Relaxed surfaces of LaCaGeAlO6 (R3)

Miller indices refer to the conventional cell with roughly a = 5.3 Å, c = 13.0 Å. A slab's termination, or an adsorbate's site, needn't be the most stable one. Unless it was free, the lattice is the bulk crystal's, which may come from another functional.

A (01-15) slab (5 Al, 5 Ca, 5 Ge, 5 La and 30 O atoms), relaxed in r2SCAN with the first 17 atoms held:
50
Lattice="5.3375 0 0 2.6687 8.8386 0 0 0 26.8826" pbc="T T F"
Al 2.669 8.775 11.696
O 4.101 1.299 12.176
Ca 2.669 5.56 12.265
O 5.591 5.563 12.258
O 1.443 0.987 12.351
Ge 2.669 2.343 12.832
O 3.871 3.731 13.288
O 2.462 7.959 13.401
La 5.337 7.964 13.397
O 1.213 3.348 13.503
Al 5.337 4.746 13.962
O 4.101 6.108 14.442
O 2.922 1.534 14.524
Ca 5.337 1.531 14.531
O 6.78 5.797 14.617
Ge 2.669 7.153 15.098
O 3.871 8.541 15.554
O 5.249 0.42 7.405
Ge 5.34 1.746 8.466
O 1.275 2.911 8.725
La 2.759 7.327 8.858
O 5.116 7.377 8.907
O 3.851 2.531 9.007
Al 2.636 3.873 9.533
O 6.853 5.351 9.833
O 0.278 0.742 9.997
O 4.064 5.015 9.985
Ca 2.659 0.701 10.139
Ge 5.355 6.379 10.434
O 6.597 7.748 10.992
O 2.443 3.147 11.162
La 5.31 3.244 11.205
O 3.897 7.387 11.216
La 2.676 3.878 15.672
O 5.11 3.999 15.711
O 6.549 8.133 15.761
Al 2.664 0.687 16.28
O 1.426 2.135 16.66
Ca 5.335 6.306 16.688
O 4.073 1.831 16.837
O 2.958 6.306 16.758
Ge 5.306 3.116 17.505
O 6.495 4.552 17.863
O 5.149 8.82 17.977
O 3.782 4.107 18.143
La 2.707 8.666 18.083
Al 2.62 5.442 18.334
Ca 2.585 2.153 18.8
O 5.577 2.099 19.002
O 2.537 6.815 19.322

A (01-15) slab (5 Al, 5 Ca, 5 Ge, 5 La and 30 O atoms), relaxed in r2SCAN with the first 17 atoms held:
50
Lattice="5.3375 0 0 2.6687 8.8386 0 0 0 26.8868" pbc="T T F"
O 3.882 5.816 11.331
Al 2.669 7.214 11.79
O 6.77 8.576 12.27
Ca 2.669 3.998 12.359
O 5.591 4.002 12.351
O 4.112 8.264 12.445
Ge 2.669 0.782 12.926
O 3.871 2.17 13.381
O 2.462 6.398 13.495
La 5.337 6.402 13.49
O 1.213 1.787 13.597
Al 5.337 3.185 14.055
O 4.101 4.547 14.535
Ca 2.669 8.808 14.625
O 5.591 8.811 14.617
O 1.443 4.235 14.711
Ge 2.669 5.591 15.192
O 2.548 7.601 7.473
O 2.921 3.509 7.901
Ca 5.212 3.355 8.058
Ge 5.282 0.082 8.54
O 1.08 1.433 8.652
O 5.151 5.54 8.921
La 2.679 5.601 8.866
O 3.791 0.93 8.983
Al 2.634 2.419 9.37
O 1.391 3.704 10.026
O 2.977 8.067 10.1
O 4.103 3.396 10.221
Ca 5.327 8.058 10.281
Ge 5.333 4.822 10.645
O 6.565 6.212 11.063
O 2.436 1.514 11.159
La 5.339 1.654 11.299
O 3.89 6.969 15.585
O 5.113 2.327 15.683
La 2.643 2.289 15.757
O 6.579 6.602 15.85
Al 5.332 7.935 16.499
O 1.372 0.508 16.875
O 2.923 4.766 16.868
Ca 5.33 4.842 16.86
O 4.164 0.196 17.081
Ge 5.296 1.633 17.35
O 1.203 2.931 17.848
O 5.06 6.907 17.97
O 3.976 2.651 18.1
La 2.77 6.959 18.192
Al 2.659 3.774 18.42
O 2.534 5.138 19.422

A (02-21) slab (5 Al, 5 Ca, 5 Ge, 5 La and 30 O atoms), relaxed in r2SCAN with the first 17 atoms held:
50
Lattice="5.3375 0 0 -2.6687 8.8007 0 0 0 26.799" pbc="T T F"
Al 0 1.592 11.583
O 3.871 0.427 11.939
O 2.922 4.79 12.145
Ca 0 4.794 12.152
O 1.213 0.35 12.371
Ge 0 7.994 12.721
O 1.432 6.824 13.111
O -0.207 2.391 13.296
La 2.669 2.39 13.29
O -1.226 6.761 13.463
Al 2.669 5.588 13.859
O 1.202 4.423 14.214
O 0.254 8.786 14.421
Ca 2.669 8.79 14.428
O 3.882 4.346 14.647
Ge 0 3.189 14.997
O 1.432 2.019 15.387
O -0.179 1.15 7.315
Ge -2.614 8.618 8.348
O -1.188 7.636 8.518
La 0.077 3.088 8.739
O 2.445 2.989 8.794
O 1.336 7.695 8.936
Al -0.032 6.492 9.412
O -1.295 5.15 9.61
O 0.294 0.795 9.893
Ca 2.682 0.87 9.939
O 1.27 5.219 9.944
Ge 2.697 3.991 10.322
O 4.106 2.781 10.795
La 2.657 7.124 11.089
O -0.219 7.185 11.052
O 1.401 2.82 11.174
O 2.433 6.325 15.619
La -0.005 6.428 15.586
O 4.11 2.016 15.754
Al 2.674 0.81 16.178
O -1.367 8.287 16.477
Ca 2.688 3.926 16.67
O 0.313 4.041 16.653
O 1.263 8.357 16.809
Ge 2.62 7.184 17.398
O -1.405 5.859 17.739
O 2.478 1.541 17.867
La 0.019 1.64 17.993
O 1.22 6.123 18.134
Al -0.013 4.871 18.241
Ca -0.112 8.101 18.698
O -2.425 8.21 18.892
O -0.214 3.499 19.212

A (11-20) slab (4 Al, 4 Ca, 4 Ge, 4 La and 24 O atoms), relaxed in r2SCAN with the first 16 atoms held:
40
Lattice="5.3165 0 0 -0.042 7.5334 0 0 0 26.0957" pbc="T T F"
O 5.283 5.656 11.519
Ge 0.002 0.002 11.725
La 2.648 1.883 11.725
Al 5.294 3.766 11.725
Ca 2.628 5.651 11.725
O -0.009 1.876 11.979
O 3.835 3.947 12.938
O 1.41 7.355 12.927
O 1.208 3.911 13.168
O 4.052 7.386 13.157
O 2.646 1.889 14.187
Ca -0.009 1.884 14.394
Ge 2.639 3.768 14.394
La -0.031 5.65 14.394
Al 2.615 7.533 14.394
O 2.628 5.643 14.648
O 1.074 3.813 7.97
O 4.27 7.483 8.048
Ca -0.002 1.857 8.819
O 2.62 1.872 8.897
La 5.277 5.688 8.971
Al 2.888 0.048 9.131
Ge 2.428 3.714 9.118
O 2.61 5.659 9.138
O 4.094 3.638 10.043
O 1.177 0.149 10.154
O 1.461 3.681 10.64
O 3.819 0.087 10.66
O 4.146 3.606 15.44
O 1.159 0.159 15.456
O 1.44 3.647 15.957
O 3.869 0.084 16.072
O 0.006 5.641 16.929
Ge 0.215 0.017 16.985
Al 5.072 3.765 16.968
Ca 2.619 5.636 17.121
O -0.001 1.892 17.29
La 2.663 1.933 17.279
O 3.641 3.821 18.046
O 1.531 7.466 18.125

A (01-18) slab (7 Al, 7 Ca, 7 Ge, 7 La and 42 O atoms), relaxed in r2SCAN with the first 26 atoms held:
70
Lattice="5.3375 0 0 0 13.0656 0 0 0 26.2505" pbc="T T F"
O 0.254 3.22 11.587
Ca 2.669 3.216 11.594
Al 2.669 6.481 11.591
La 2.669 9.748 11.592
O 5.131 9.743 11.596
Ge 2.669 13.015 11.594
O 3.871 1.238 12.284
O 1.432 7.74 12.3
O 1.213 0.824 12.429
O 4.112 7.402 12.418
Al 0 2.12 13.123
La 0 5.387 13.125
O 2.462 5.382 13.128
Ge 0 8.654 13.127
Ca 0 11.921 13.126
O 2.922 11.925 13.12
O 4.101 3.379 13.832
O 1.202 9.943 13.816
O 1.443 3.041 13.951
O 3.882 9.528 13.962
La 2.669 1.026 14.657
O 5.131 1.021 14.661
Ge 2.669 4.293 14.66
O 0.254 7.564 14.652
Ca 2.669 7.56 14.659
Al 2.669 10.825 14.656
O 2.559 7.631 7.407
O 2.935 1.103 7.502
Ca 2.618 12.221 8.349
La 2.792 5.54 8.509
O 5.104 5.591 8.642
Al 2.701 2.216 8.724
Ge 2.597 8.769 8.669
O 0.302 12.163 8.658
O 1.461 3.432 9.096
O 3.722 10.057 9.056
O 4.104 3.109 9.321
O 1.088 9.412 9.325
Al 0.009 10.893 9.905
La 5.315 0.939 9.989
Ge 0.025 4.332 9.982
O 2.964 7.585 10.04
O 2.439 1.065 10.099
Ca 5.33 7.493 10.219
O 1.291 5.58 10.719
O 4.075 12.086 10.766
O 3.914 5.218 10.918
O 1.446 11.717 10.946
O 3.882 5.587 15.307
O 1.445 12.091 15.361
O 1.26 5.176 15.505
O 4.087 11.735 15.475
Ca 0.005 3.256 16.093
La 5.33 9.809 16.144
O 2.947 3.181 16.191
O 2.455 9.702 16.165
Al 0.001 6.364 16.311
Ge 5.322 12.988 16.323
O 1.131 1.281 16.919
O 4.153 7.742 16.962
O 3.765 0.717 17.111
O 1.47 7.338 17.204
Al 2.621 1.989 17.549
O 5.061 5.118 17.617
Ge 2.695 8.541 17.563
O 0.248 11.713 17.603
Ca 2.606 11.715 17.712
La 2.815 5.091 17.904
O 2.582 3.121 18.808
O 2.815 9.674 18.805

A (10-14) slab (4 Al, 4 Ca, 4 Ge, 4 La and 24 O atoms), relaxed in r2SCAN with the first 16 atoms held:
40
Lattice="5.3375 0 0 0 7.5336 0 0 0 26.0672" pbc="T T F"
La 0 1.809 11.701
O 2.875 1.815 11.699
Ge 2.669 3.694 11.703
Ca 0 5.577 11.703
O 2.415 5.569 11.702
Al 2.669 7.459 11.7
O 1.226 0.063 12.931
O 4.124 3.866 12.9
O 3.905 7.304 13.136
O 1.467 3.507 13.152
Ca 2.669 1.796 14.361
O 5.084 1.788 14.361
Al 0 3.677 14.358
O 0.207 5.567 14.357
La 2.669 5.561 14.36
Ge 0 7.446 14.362
O 1.659 3.673 8.049
O 3.761 7.447 7.957
Ca 2.715 1.865 8.923
La 2.636 5.56 8.903
O 0.077 5.594 8.97
O 5.152 1.851 9.06
Al 0.225 3.676 9.119
Ge 5.116 7.484 9.105
O 1.451 0.068 10.008
O 3.86 3.813 10.148
O 1.164 3.616 10.642
O 4.159 7.317 10.626
O 1.497 0.066 15.422
O 3.844 3.747 15.433
O 4.139 7.292 15.948
O 1.215 3.564 16.006
Al 2.435 7.416 16.942
Ge 2.877 3.687 16.951
O 2.52 5.533 17.012
O 2.779 1.762 17.087
Ca 0.048 5.548 17.139
La 5.329 1.721 17.152
O 1.009 7.463 18.027
O 4.242 3.727 18.084
